Relaxed structures: P4/mbm KAlF4(001) on P43212 Y2Ge2O7(001)

2 cells of KAlF4(001) on 1 of Y2Ge2O7(001), with [1-10] along [100]; the film is strained by −3.5% and −3.5% in the plane and +1.8% along its normal. The learned potential PET-MAD placed the film on the substrate, for up to three pairs of terminations. DFT then relaxed up to 6 Å on each side of the interface, with the rest of the substrate held and the rest of the film rigid, and the same atoms of each slab alone.

The interface (12 Al, 48 F, 12 Ge, 12 K, 42 O and 12 Y atoms), relaxed in r2SCAN+rVV10:
138
Lattice="6.7994 0 0 0 6.7994 0 0 0 51.84" pbc="T T F"
O 4.925 4.329 6.589
O 3.517 1.601 7.028
Y 4.157 6.213 7.293
Ge 3.965 3.221 7.561
O 2.838 4.617 8.078
O 4.879 2.674 9.038
O 4.721 6.166 9.37
O 0.568 0.327 10.145
O 0.413 4.547 10.055
Y 2.503 5.666 10.258
Ge 6.141 5.892 10.365
Ge 4.099 2.351 10.589
Y 0.832 2.493 10.633
O 2.88 3.585 10.744
O 2.958 1.055 11.033
O 5.568 2.26 11.519
O 5.393 5.604 11.951
O 2.385 5.554 12.542
O 1.097 2.971 12.868
Y 2.398 0.845 13.406
O 3.614 2.873 13.52
Ge 2.36 4.078 13.467
O 0.214 0.526 13.551
Ge 5.76 6.121 13.604
Y 5.798 2.554 13.665
O 4.497 0.428 14.203
O 5.827 4.652 14.532
O 2.056 4.743 15.083
O 2.148 0.973 15.634
O 6.371 2.303 15.963
Y 4.245 1.001 16.501
Ge 0.678 1.04 16.562
O 3.926 3.186 16.646
O 6.273 6.585 16.615
Ge 2.722 4.439 16.698
Y 5.954 4.401 16.759
O 3.828 5.702 17.297
O 1.252 4.372 17.627
O 1.344 1.344 18.177
O 4.372 1.252 18.729
O 5.702 3.828 19.058
Y 4.401 5.954 19.596
Ge 4.439 2.722 19.657
O 3.186 3.926 19.709
O 6.585 6.273 19.74
Ge 1.04 0.678 19.793
Y 1.001 4.245 19.854
O 2.308 6.361 20.381
O 1.002 2.144 20.736
O 4.781 2.215 21.337
O 4.626 5.584 21.691
O 0.447 4.44 22.184
O 0.547 0.173 22.556
Ge 6.111 5.739 22.578
Y 2.603 5.892 22.636
Y 0.879 2.296 23.022
Ge 4.077 2.491 22.961
O 2.971 1.155 23.25
O 2.837 3.729 23.166
O 5.481 2.712 23.991
O 5.256 6.153 24.064
O 0.619 1.22 25.254
Ge 6.264 6.612 25.462
O 6.778 4.983 25.897
Y 6.059 2.711 26.225
O 5.163 0.739 26.484
K 2.56 1.207 27.229
K 5.427 5.367 27.997
F 0.209 2.929 28.312
F 4.207 3.158 28.304
F 3.307 6.167 28.65
F 0.687 6.786 28.563
F 2.139 3.6 29.769
F 3.321 1.434 29.946
F 5.431 0.176 29.967
F 6.784 4.873 30.003
Al 3.827 3.125 30.117
Al 0.446 3.178 30.159
Al 3.7 6.527 30.305
Al 0.384 6.615 30.27
F 5.536 2.693 30.402
F 4.282 4.826 30.446
F 0.897 1.508 30.487
F 2.027 6.073 30.76
F 3.548 3.026 31.883
F 0.564 3.435 31.921
F 0.033 6.56 32.007
F 3.928 6.782 32.03
K 2.023 1.555 33.337
K 5.423 1.555 33.336
K 2.023 4.955 33.336
K 5.423 4.954 33.337
F 0.326 3.257 34.666
F 3.721 3.256 34.666
F 0.321 6.656 34.666
F 3.725 6.657 34.666
F 5.423 2.774 36.449
F 2.023 6.174 36.449
F 5.423 0.34 36.456
F 0.806 1.556 36.452
F 3.239 1.557 36.453
Al 0.324 3.256 36.453
Al 3.722 3.256 36.453
F 2.023 3.74 36.456
F 4.205 4.956 36.452
F 6.639 4.956 36.453
Al 0.323 6.656 36.453
Al 3.723 6.656 36.453
F 0.321 3.254 38.24
F 3.725 3.256 38.24
F 0.325 6.655 38.24
F 3.721 6.654 38.24
K 2.023 1.555 39.571
K 5.423 1.555 39.57
K 2.023 4.955 39.57
K 5.423 4.954 39.571
F 3.712 3.235 40.914
F 0.325 3.282 40.915
F 0.312 6.635 40.914
F 3.725 6.682 40.915
F 5.429 0.34 42.718
F 0.808 1.555 42.656
F 3.255 1.554 42.734
F 5.429 2.765 42.699
Al 0.329 3.254 42.7
Al 3.73 3.255 42.7
F 2.029 3.74 42.718
F 4.208 4.954 42.656
F 6.655 4.954 42.734
F 2.03 6.164 42.699
Al 0.33 6.655 42.7
Al 3.728 6.653 42.7
F 0.331 3.222 44.491
F 3.743 3.283 44.491
F 3.731 6.622 44.491
F 0.343 6.683 44.491
K 5.408 1.547 45.238
K 2.008 4.947 45.238

The strained slab of P4/mbm KAlF4(001) alone (12 Al, 48 F and 12 K atoms), relaxed in r2SCAN+rVV10:
72
Lattice="6.7994 0 0 0 6.7994 0 0 0 30.72" pbc="T T F"
K 2.028 1.629 6.607
K 5.428 5.028 6.608
F 0.083 3.09 7.341
F 3.967 3.099 7.341
F 0.565 6.505 7.341
F 3.486 6.496 7.341
F 5.424 0.219 8.808
F 2.024 3.616 8.803
F 0.811 1.472 9.113
F 3.239 1.472 9.101
Al 0.316 3.171 9.103
Al 3.732 3.171 9.103
F 4.21 4.872 9.106
F 6.639 4.871 9.095
Al 0.333 6.571 9.103
Al 3.716 6.571 9.103
F 5.424 2.689 9.432
F 2.024 6.088 9.427
F 0.528 3.26 10.869
F 3.518 3.252 10.869
F 0.12 6.646 10.869
F 3.926 6.654 10.869
K 2.024 1.552 12.223
K 5.424 1.552 12.223
K 2.024 4.952 12.223
K 5.424 4.952 12.223
F 0.327 3.254 13.552
F 3.722 3.253 13.552
F 0.322 6.653 13.552
F 3.727 6.654 13.552
F 5.424 0.337 15.343
F 0.807 1.553 15.339
F 3.24 1.554 15.34
F 5.424 2.771 15.335
Al 0.325 3.254 15.339
Al 3.724 3.254 15.339
F 2.025 3.737 15.343
F 4.207 4.953 15.339
F 6.64 4.954 15.34
F 2.024 6.171 15.335
Al 0.324 6.653 15.339
Al 3.725 6.653 15.339
F 0.323 3.252 17.127
F 3.726 3.253 17.127
F 0.327 6.652 17.127
F 3.722 6.651 17.127
K 2.024 1.552 18.457
K 5.424 1.552 18.457
K 2.024 4.952 18.457
K 5.424 4.952 18.457
F 3.713 3.233 19.801
F 0.326 3.28 19.801
F 0.313 6.633 19.801
F 3.726 6.679 19.801
F 0.81 1.552 21.542
F 4.209 4.952 21.542
F 5.43 0.337 21.604
F 3.257 1.551 21.62
F 5.431 2.762 21.586
Al 0.33 3.251 21.587
Al 3.731 3.253 21.587
F 2.03 3.737 21.604
F 6.656 4.951 21.62
F 2.031 6.162 21.586
Al 0.331 6.652 21.587
Al 3.73 6.651 21.587
F 0.332 3.219 23.377
F 3.744 3.28 23.377
F 3.732 6.619 23.377
F 0.344 6.68 23.377
K 5.409 1.544 24.125
K 2.009 4.944 24.125
